Relaxed point defects in Sc6RuSb2 (P-62m)

Each is one defect in a periodic cell, named by the atoms that it adds and removes. Nearby atoms may have rearranged, and its site needn't be the most stable one. Unless it was free, the lattice is the bulk crystal's, which may come from another functional.

One Sb vacancy (Ru6Sb11Sc36, net moment 1 μB), relaxed in r2SCAN:
53
Lattice="-3.8264 -6.6275 -7.9097 -3.8264 6.6275 -7.9097 7.6528 0 -7.9097" pbc="T T T"
Ru -0.125 0.236 -21.783
Sc -0.896 -1.519 -19.814
Sc 1.809 -0.007 -19.847
Sc -0.914 1.578 -19.697
Sc 1.454 -2.616 -17.871
Sc -3.04 -0.016 -17.776
Ru 0.197 -0.021 -17.791
Sc 1.535 2.564 -17.798
Sc 2.939 -4.85 -15.857
Sb -3.831 -2.208 -15.809
Sc -0.865 -1.561 -15.803
Sc 1.985 -0.121 -15.849
Sc -5.875 0.032 -15.803
Sc -0.85 1.52 -15.827
Sb -3.793 2.187 -15.832
Sc 2.94 5.128 -15.82
Sc -2.297 -4.007 -13.88
Sc -3.023 0.013 -13.872
Ru 0.256 -0.019 -13.878
Sc -2.358 4.02 -13.856
Sc 1.5 -2.632 -13.808
Sc 4.629 0.025 -13.81
Sc 1.527 2.572 -13.848
Sb -0.016 -4.442 -11.877
Sb -3.826 -2.21 -11.857
Sb 3.827 -2.206 -11.878
Sc -0.912 -1.561 -11.94
Sc -0.87 1.542 -11.9
Sb -3.795 2.208 -11.878
Sb 3.814 2.236 -11.877
Sb -0.001 4.42 -11.875
Sc 1.816 0.008 -11.791
Sc -2.283 -4.059 -9.957
Sc -2.992 0.049 -9.964
Sc 1.455 -2.607 -9.889
Ru -0.118 -0.167 -9.875
Sc 4.67 0.045 -9.893
Sc 1.512 2.643 -9.871
Sc -2.302 4.011 -9.862
Sb 3.828 -2.207 -7.927
Sc -1.093 -1.663 -7.942
Sc 1.743 -0.019 -7.919
Sc -0.917 1.526 -7.9
Sb -3.825 2.242 -7.922
Sb 3.799 2.193 -7.924
Ru -0.145 -0.219 -5.966
Sc -2.329 4 -5.968
Sc -2.295 -4.02 -5.902
Sc 4.659 0.037 -5.943
Sc 1.767 -0.013 -3.998
Sc -0.897 1.571 -4.028
Sc -0.908 -1.582 -3.889
Ru -0.073 0.168 -1.975
